Relaxed surfaces of LuGdAlGaO6 (P21)

Miller indices refer to the conventional cell with roughly a = 5.2 Å, b = 5.4 Å, c = 7.5 Å, beta = 90.0°. A slab's termination, or an adsorbate's site, needn't be the most stable one. Unless it was free, the lattice is the bulk crystal's, which may come from another functional.

A (100) slab (4 Al, 4 Ga, 4 Gd, 4 Lu and 24 O atoms), relaxed in r2SCAN:
40
Lattice="5.4329 0 0 0 7.4693 0 0 0 25.339" pbc="T T F"
O 4.501 1.641 7.849
O 4.44 5.824 7.947
O 2.833 3.771 8.392
Gd 5.197 3.73 8.525
Lu 0.147 7.462 8.726
Ga 2.874 1.854 8.809
Al 2.88 5.593 8.87
O 2.372 7.421 8.923
O 1.132 5.262 9.706
O 1.078 2.193 9.757
O 3.781 2.108 10.463
O 3.708 5.388 10.466
O 5.221 0.027 10.833
Gd 2.369 3.713 11.244
Al 5.426 1.848 11.339
Ga 0.003 5.6 11.343
Lu 3.063 7.464 11.495
O 0.113 3.689 11.825
O 1.568 1.423 12.347
O 1.614 6.033 12.42
O 4.331 1.43 12.92
O 4.285 6.041 12.993
O 2.83 3.775 13.511
Lu 0.347 -0.001 13.844
Ga 2.72 1.864 13.995
Al 2.71 5.614 14
Gd 5.086 3.75 14.091
O 2.504 7.436 14.506
O 0.992 2.079 14.873
O 1.067 5.352 14.877
O 3.848 2.202 15.632
O 3.796 5.27 15.581
O 5.088 0.043 16.413
Al 0.163 1.872 16.469
Ga 0.157 5.609 16.529
Lu 2.863 0.003 16.612
Gd 2.479 3.734 16.812
O 0.115 3.692 16.951
O 1.723 1.64 17.391
O 1.784 5.823 17.489

A (001) slab (8 Al, 8 Ga, 8 Gd, 8 Lu and 48 O atoms), relaxed in r2SCAN:
80
Lattice="7.5257 0 0 0.3185 7.5189 0 0 0 30.3986" pbc="T T F"
Gd 3.19 4.304 7.414
O 1.908 6.005 7.488
O 4.956 2.752 7.728
Gd 6.084 0.871 7.761
O 5.309 6.632 7.884
O 1.843 2.868 8.197
Ga 1.537 6.577 9.149
O 0.074 0.483 9.241
O 4.111 4.764 9.393
Al 4.729 6.577 9.521
Ga 4.991 3.078 9.577
Al 1.006 3.166 9.646
O 4.983 0.992 9.906
O 6.79 3.223 10.02
O 1.322 4.866 10.12
O 3.092 7.03 10.081
O 1.39 2.294 11.222
O 5.329 6.128 11.239
Lu 6.862 1.126 11.263
O 4.285 3.114 11.403
Lu 3.238 1.126 11.475
Lu 3.187 5.08 11.459
Lu 7.148 4.979 11.578
O 0.71 6.863 11.622
O 5.179 0.993 12.84
O 6.742 3.213 12.897
O 3.15 6.96 12.9
O 1.545 4.721 12.965
Ga 1.101 2.8 13.241
Al 4.876 2.853 13.218
Al 1.252 6.647 13.318
Ga 5.04 6.617 13.278
O 4.574 4.702 13.549
O 3.009 2.449 13.603
O 0.707 0.96 13.689
O 6.898 6.216 13.692
O 5.244 2.609 15.109
Gd 2.873 4.445 15.119
O 1.669 6.373 15.135
Gd 6.502 0.725 15.169
Gd 2.612 0.832 15.224
Gd 6.572 4.54 15.189
O 4.793 7.049 15.204
O 0.889 3.225 15.254
O 4.554 4.748 16.628
O 6.879 6.29 16.663
O 0.62 1.013 16.769
O 2.94 2.495 16.798
Al 5.055 6.595 17.023
Al 1.107 2.871 17.138
Ga 4.861 2.877 17.078
Ga 1.221 6.606 17.096
O 5.139 0.971 17.436
O 3.155 6.98 17.394
O 6.777 3.245 17.494
O 1.532 4.711 17.473
O 5.252 6.045 18.72
Lu 3.318 5.053 18.776
Lu 3.258 1.078 18.893
Lu 6.842 1.296 18.869
O 1.341 2.268 18.948
O 4.389 3.18 19.098
Lu 6.998 4.932 19.076
O 0.724 6.927 19.138
O 3.288 6.749 20.238
O 5.203 0.908 20.259
O 1.56 4.764 20.339
O 6.771 3.056 20.433
Al 1.574 6.506 20.714
Al 4.825 2.566 20.818
Ga 1.338 2.973 20.771
O 2.986 2.022 20.954
O 6.387 5.695 21.103
Ga 5.008 6.896 21.203
O 1.32 7.351 22.166
O 4.9 3.146 22.455
O 1.004 2.946 22.617
Gd 6.704 4.161 22.58
Gd 2.493 1.126 22.936
O 4.459 7.294 22.864

A (100) slab (6 Al, 6 Ga, 6 Gd, 6 Lu and 36 O atoms), relaxed in r2SCAN with the first 26 atoms held:
60
Lattice="5.4329 0 0 0 7.4693 0 0 0 30.5466" pbc="T T F"
O 0.129 3.692 11.828
O 1.602 1.442 12.38
O 1.652 6.009 12.441
O 4.369 1.454 12.898
O 4.318 6.021 12.959
O 2.846 3.771 13.511
Lu 0.355 0.002 13.888
Ga 2.723 1.834 13.978
Al 2.719 5.63 13.986
Gd 5.119 3.732 14.052
O 2.526 7.431 14.518
O 1.066 2.193 15.033
O 1.118 5.254 14.989
O 3.783 5.268 15.514
O 3.835 2.208 15.558
O 5.243 0.03 16.028
Gd 2.402 3.73 16.495
Al 0.003 1.832 16.561
Ga 0.007 5.628 16.569
Lu 3.071 7.46 16.659
O 0.129 3.69 17.035
O 1.602 1.44 17.588
O 1.652 6.007 17.649
O 4.369 1.452 18.105
O 4.318 6.019 18.166
O 2.846 3.769 18.719
O 4.531 1.646 7.85
O 4.467 5.822 7.941
O 2.848 3.773 8.382
Gd 5.221 3.732 8.538
Lu 0.17 7.461 8.719
Ga 2.898 1.858 8.806
Al 2.903 5.593 8.862
O 2.395 7.423 8.913
O 1.158 5.266 9.714
O 1.109 2.195 9.773
O 3.807 2.109 10.456
O 3.736 5.391 10.453
O 5.259 0.03 10.83
Al 0.021 1.848 11.337
Gd 2.402 3.719 11.256
Ga 0.033 5.607 11.344
Lu 3.095 7.461 11.495
Lu 0.379 0 19.052
Ga 2.749 1.855 19.202
Al 2.737 5.613 19.209
Gd 5.119 3.742 19.291
O 2.542 7.431 19.717
O 1.019 2.07 20.093
O 1.091 5.352 20.091
O 3.876 2.195 20.832
O 3.826 5.266 20.773
O 5.112 0.038 21.634
Al 0.187 1.869 21.685
Ga 0.182 5.603 21.741
Lu 2.887 0.001 21.827
Gd 2.505 3.73 22.008
O 0.132 3.689 22.165
O 1.751 1.64 22.606
O 1.815 5.815 22.696
